Relaxed structures from a DFT study of these cases:
- Br in place of one Al atom in the top plane of the Al/Ni-terminated NiAl(110) surface
- Br in place of one Al atom 2.1 Å below the Al/Ni-terminated NiAl(110) surface
- Br in place of one Al atom 4.2 Å below the Al/Ni-terminated NiAl(110) surface

They can include metastable forms, forms that only their symmetry keeps from distorting, and reference structures, such as a clean host or a free molecule. Many lattices were held, and may come from another functional. Learned potentials proposed many of the starting structures, and made any amorphous part.

A slab (35 Al, 1 Br and 36 Ni atoms), relaxed in rev-vdW-DF2 with the first 24 atoms held:
72
Lattice="8.6358 0 0 -2.8786 8.1419 0 0 0 23.7" pbc="T T F"
Ni 0 0 5.5
Al 6.237 0.678 5.5
Ni 3.838 1.357 5.5
Al 1.439 2.035 5.5
Ni -0.96 2.714 5.5
Al 5.277 3.392 5.5
Ni 2.879 4.071 5.5
Al 0.48 4.75 5.5
Ni -1.919 5.428 5.5
Al 4.318 6.106 5.5
Ni 1.919 6.785 5.5
Al -0.48 7.463 5.5
Al 4.318 0 7.535
Ni 1.919 0.678 7.535
Al -0.48 1.357 7.535
Ni 5.757 2.035 7.535
Al 3.358 2.714 7.535
Ni 0.959 3.392 7.535
Al -1.439 4.071 7.535
Ni 4.798 4.75 7.535
Al 2.399 5.428 7.535
Ni 0 6.106 7.535
Al -2.399 6.785 7.535
Ni 3.838 7.463 7.535
Ni 0.007 0.003 9.563
Al 6.242 0.674 9.566
Ni 3.849 1.358 9.562
Al 1.443 2.039 9.572
Ni 7.677 2.71 9.564
Al 5.277 3.395 9.568
Ni 2.879 4.075 9.57
Al 0.481 4.748 9.563
Ni -1.918 5.433 9.561
Al 4.317 6.111 9.564
Ni 1.919 6.786 9.566
Al -0.476 7.465 9.566
Ni 1.93 0.676 11.597
Al -0.475 1.349 11.601
Ni 5.756 2.02 11.591
Al 3.356 2.724 11.608
Ni 0.958 3.403 11.613
Al 7.194 4.072 11.582
Ni 4.782 4.766 11.593
Al 2.397 5.429 11.616
Ni -0.001 6.097 11.596
Al 6.232 6.792 11.6
Ni 3.838 7.456 11.614
Al 1.443 8.132 11.605
Al 6.245 0.682 13.64
Ni 3.853 1.355 13.609
Al 1.445 2.027 13.613
Ni -0.96 2.736 13.587
Al 5.28 3.4 13.59
Ni 6.712 5.419 13.578
Ni 1.92 6.797 13.644
Al -0.483 7.462 13.621
Ni 2.881 4.082 13.668
Al 0.509 4.767 13.668
Al 4.292 6.095 13.672
Ni 5.737 8.126 13.66
Ni 5.766 2.097 15.524
Ni 0.993 3.33 15.535
Ni 4.894 4.698 15.534
Ni -0.02 6.156 15.545
Ni 1.949 0.698 15.561
Ni 3.963 7.529 15.598
Al 4.324 0.024 15.738
Al -0.441 1.406 15.736
Al -1.394 4.082 15.743
Al -2.33 6.781 15.737
Al 3.38 2.738 15.754
Br 2.646 6.903 17.514

A slab (35 Al, 1 Br and 36 Ni atoms), relaxed in rev-vdW-DF2 with the first 24 atoms held:
72
Lattice="8.6358 0 0 -2.8786 8.1419 0 0 0 23.7" pbc="T T F"
Ni 0 0 5.5
Al 6.237 0.678 5.5
Ni 3.838 1.357 5.5
Al 1.439 2.035 5.5
Ni -0.96 2.714 5.5
Al 5.277 3.392 5.5
Ni 2.879 4.071 5.5
Al 0.48 4.75 5.5
Ni -1.919 5.428 5.5
Al 4.318 6.106 5.5
Ni 1.919 6.785 5.5
Al -0.48 7.463 5.5
Al 4.318 0 7.535
Ni 1.919 0.678 7.535
Al -0.48 1.357 7.535
Ni 5.757 2.035 7.535
Al 3.358 2.714 7.535
Ni 0.959 3.392 7.535
Al -1.439 4.071 7.535
Ni 4.798 4.75 7.535
Al 2.399 5.428 7.535
Ni 0 6.106 7.535
Al -2.399 6.785 7.535
Ni 3.838 7.463 7.535
Al 6.242 0.676 9.566
Ni 3.844 1.357 9.558
Al 1.438 2.037 9.569
Ni 7.674 2.714 9.569
Al 5.276 3.394 9.567
Ni 2.871 4.074 9.557
Al 0.476 4.75 9.566
Ni 6.713 5.431 9.567
Al 4.317 6.109 9.564
Ni 1.92 6.784 9.566
Al -0.477 7.461 9.565
Ni -2.872 8.14 9.571
Ni 1.938 0.674 11.589
Al -0.478 1.35 11.603
Ni 5.754 2.029 11.595
Al 3.351 2.73 11.592
Ni 0.949 3.4 11.607
Al -1.442 4.077 11.598
Ni 4.783 4.757 11.587
Al 2.399 5.424 11.608
Ni 0.002 6.103 11.605
Al -2.399 6.786 11.612
Ni 3.846 7.456 11.612
Al 1.444 8.136 11.592
Al 6.24 0.68 13.646
Ni 3.838 1.365 13.575
Al 1.431 2.025 13.603
Ni 7.67 2.726 13.605
Al 5.28 3.404 13.602
Ni 2.878 4.069 13.646
Ni -1.893 5.434 13.619
Ni 1.917 6.807 13.602
Ni 5.735 8.124 13.644
Al 0.516 4.763 13.669
Al 4.293 6.086 13.663
Al -0.479 7.464 13.65
Ni 5.744 2.082 15.543
Ni 0.943 3.303 15.534
Ni 4.872 4.712 15.541
Ni 1.899 0.723 15.554
Ni 0.022 6.116 15.605
Ni 3.848 7.461 15.601
Al 4.283 0.107 15.69
Al 3.35 2.756 15.744
Al -1.426 4.071 15.75
Al -2.356 6.787 15.745
Al 8.131 1.351 15.757
Br 2.124 6.394 17.197

A slab (35 Al, 1 Br and 36 Ni atoms), relaxed in rev-vdW-DF2 with the first 24 atoms held:
72
Lattice="8.6358 0 0 -2.8786 8.1419 0 0 0 23.7" pbc="T T F"
Ni 0 0 5.5
Al 6.237 0.678 5.5
Ni 3.838 1.357 5.5
Al 1.439 2.035 5.5
Ni -0.96 2.714 5.5
Al 5.277 3.392 5.5
Ni 2.879 4.071 5.5
Al 0.48 4.75 5.5
Ni -1.919 5.428 5.5
Al 4.318 6.106 5.5
Ni 1.919 6.785 5.5
Al -0.48 7.463 5.5
Al 4.318 0 7.535
Ni 1.919 0.678 7.535
Al -0.48 1.357 7.535
Ni 5.757 2.035 7.535
Al 3.358 2.714 7.535
Ni 0.959 3.392 7.535
Al -1.439 4.071 7.535
Ni 4.798 4.75 7.535
Al 2.399 5.428 7.535
Ni 0 6.106 7.535
Al -2.399 6.785 7.535
Ni 3.838 7.463 7.535
Al 6.238 0.674 9.57
Ni 3.844 1.356 9.567
Al 1.438 2.038 9.564
Ni 7.669 2.715 9.567
Al 5.272 3.394 9.569
Ni 2.871 4.072 9.565
Al 0.477 4.752 9.564
Ni 6.712 5.426 9.561
Al 4.315 6.107 9.568
Ni 1.923 6.785 9.562
Al -0.476 7.457 9.568
Ni -2.871 8.141 9.559
Ni 1.917 0.673 11.582
Al 8.153 1.342 11.589
Ni 5.743 2.029 11.603
Al 3.348 2.729 11.602
Ni 0.945 3.403 11.596
Al 7.182 4.076 11.596
Ni 4.782 4.761 11.607
Al 2.392 5.428 11.609
Ni -0.01 6.089 11.613
Al 6.228 6.784 11.601
Ni 3.835 7.447 11.618
Al 1.442 8.121 11.603
Al 6.231 0.676 13.63
Ni 3.832 1.361 13.584
Al 1.44 2.029 13.593
Ni -0.957 2.711 13.569
Al 5.276 3.396 13.627
Ni 2.871 4.085 13.65
Ni 6.702 5.44 13.63
Al -0.473 7.475 13.6
Ni 5.75 8.126 13.646
Al 0.5 4.751 13.663
Al 4.294 6.095 13.686
Ni 1.919 6.761 13.661
Ni 1.942 0.7 15.545
Ni 0.997 3.315 15.527
Ni -0.02 6.176 15.529
Ni 5.777 2.044 15.555
Ni 4.899 4.679 15.591
Ni 3.857 7.578 15.593
Al 4.329 0.011 15.72
Al -0.453 1.399 15.729
Al 3.384 2.722 15.721
Al -1.373 4.062 15.706
Al -2.315 6.82 15.751
Br 4.516 6.175 17.523

A slab (35 Al, 1 Br and 36 Ni atoms), relaxed in rev-vdW-DF2 with the first 24 atoms held:
72
Lattice="8.6358 0 0 -2.8786 8.1419 0 0 0 23.7" pbc="T T F"
Ni 0 0 5.5
Al 6.237 0.678 5.5
Ni 3.838 1.357 5.5
Al 1.439 2.035 5.5
Ni -0.96 2.714 5.5
Al 5.277 3.392 5.5
Ni 2.879 4.071 5.5
Al 0.48 4.75 5.5
Ni -1.919 5.428 5.5
Al 4.318 6.106 5.5
Ni 1.919 6.785 5.5
Al -0.48 7.463 5.5
Al 4.318 0 7.535
Ni 1.919 0.678 7.535
Al -0.48 1.357 7.535
Ni 5.757 2.035 7.535
Al 3.358 2.714 7.535
Ni 0.959 3.392 7.535
Al -1.439 4.071 7.535
Ni 4.798 4.75 7.535
Al 2.399 5.428 7.535
Ni 0 6.106 7.535
Al -2.399 6.785 7.535
Ni 3.838 7.463 7.535
Al 6.238 0.674 9.541
Al 4.317 6.111 9.541
Ni 0.006 0.002 9.57
Ni 3.833 1.35 9.568
Al 1.44 2.036 9.577
Ni -0.952 2.712 9.562
Al 5.277 3.392 9.567
Ni 2.871 4.073 9.562
Al 0.478 4.749 9.577
Ni -1.914 5.435 9.568
Ni 1.913 6.783 9.57
Al -0.48 7.463 9.579
Ni 5.779 1.975 11.514
Ni 4.775 4.809 11.514
Al 4.313 0.001 11.618
Ni 1.91 0.684 11.62
Al -0.475 1.36 11.615
Al 3.366 2.716 11.613
Ni 0.959 3.392 11.618
Al 7.188 4.069 11.613
Al 2.394 5.425 11.614
Ni 0.009 6.1 11.62
Al -2.394 6.783 11.619
Ni 3.838 7.463 11.554
Ni 0.021 0.011 13.648
Al 6.257 0.622 13.612
Al 4.297 6.162 13.612
Ni 1.897 6.773 13.648
Ni 3.822 1.273 13.686
Al 1.473 2.042 13.675
Ni -0.882 2.657 13.669
Ni 2.8 4.128 13.669
Al 0.446 4.742 13.675
Ni -1.904 5.51 13.687
Al -0.48 7.463 13.666
Br 5.275 3.392 13.968
Ni 1.933 0.675 15.621
Ni 0.96 3.392 15.624
Ni -0.014 6.11 15.62
Ni 3.838 7.463 15.598
Ni 5.823 1.833 15.668
Ni 4.732 4.953 15.668
Al -0.435 1.342 15.834
Al 2.353 5.442 15.834
Al -2.378 6.832 15.845
Al 1.419 8.094 15.845
Al 3.289 2.695 15.965
Al -1.37 4.088 15.962

A slab (35 Al, 1 Br and 36 Ni atoms), relaxed in rev-vdW-DF2 with the first 24 atoms held:
72
Lattice="8.6358 0 0 -2.8786 8.1419 0 0 0 23.7" pbc="T T F"
Ni 0 0 5.5
Al 6.237 0.678 5.5
Ni 3.838 1.357 5.5
Al 1.439 2.035 5.5
Ni -0.96 2.714 5.5
Al 5.277 3.392 5.5
Ni 2.879 4.071 5.5
Al 0.48 4.75 5.5
Ni -1.919 5.428 5.5
Al 4.318 6.106 5.5
Ni 1.919 6.785 5.5
Al -0.48 7.463 5.5
Al 4.318 0 7.535
Ni 1.919 0.678 7.535
Al -0.48 1.357 7.535
Ni 5.757 2.035 7.535
Al 3.358 2.714 7.535
Ni 0.959 3.392 7.535
Al -1.439 4.071 7.535
Ni 4.798 4.75 7.535
Al 2.399 5.428 7.535
Ni 0 6.106 7.535
Al -2.399 6.785 7.535
Ni 3.838 7.463 7.535
Ni 3.858 1.301 9.489
Ni 2.859 4.127 9.489
Al 6.245 0.674 9.583
Al 1.416 2.027 9.558
Ni -0.96 2.714 9.588
Al 5.3 3.401 9.559
Al 0.471 4.754 9.583
Ni -1.919 5.432 9.576
Al 4.319 6.113 9.582
Ni 1.919 6.785 9.566
Al -0.481 7.457 9.582
Ni 5.757 8.138 9.577
Ni 1.879 0.578 11.648
Al -0.452 1.349 11.637
Ni 5.867 1.986 11.643
Ni 0.849 3.443 11.643
Al 7.168 4.08 11.637
Ni 4.837 4.85 11.648
Al 2.381 5.47 11.632
Ni -0.008 6.103 11.644
Al -2.399 6.785 11.633
Ni 3.846 7.467 11.644
Al 1.458 8.1 11.632
Br 3.357 2.713 11.707
Al 6.254 0.672 13.702
Al 1.404 2.023 13.749
Ni -0.959 2.714 13.669
Al 5.313 3.406 13.749
Al 0.463 4.756 13.702
Ni 6.709 5.436 13.682
Al 4.319 6.119 13.707
Ni 1.919 6.785 13.681
Al -0.481 7.451 13.707
Ni -2.87 8.134 13.682
Ni 3.867 1.277 13.78
Ni 2.85 4.152 13.781
Ni 5.769 2.021 15.646
Ni 0.948 3.408 15.646
Ni -0.007 6.1 15.637
Ni 3.845 7.47 15.636
Ni 1.925 0.666 15.651
Ni 4.792 4.762 15.651
Al 3.358 2.714 15.836
Al -2.399 6.785 15.85
Al -0.476 1.354 15.852
Al 7.193 4.075 15.852
Al 2.39 5.445 15.861
Al 1.449 8.126 15.861
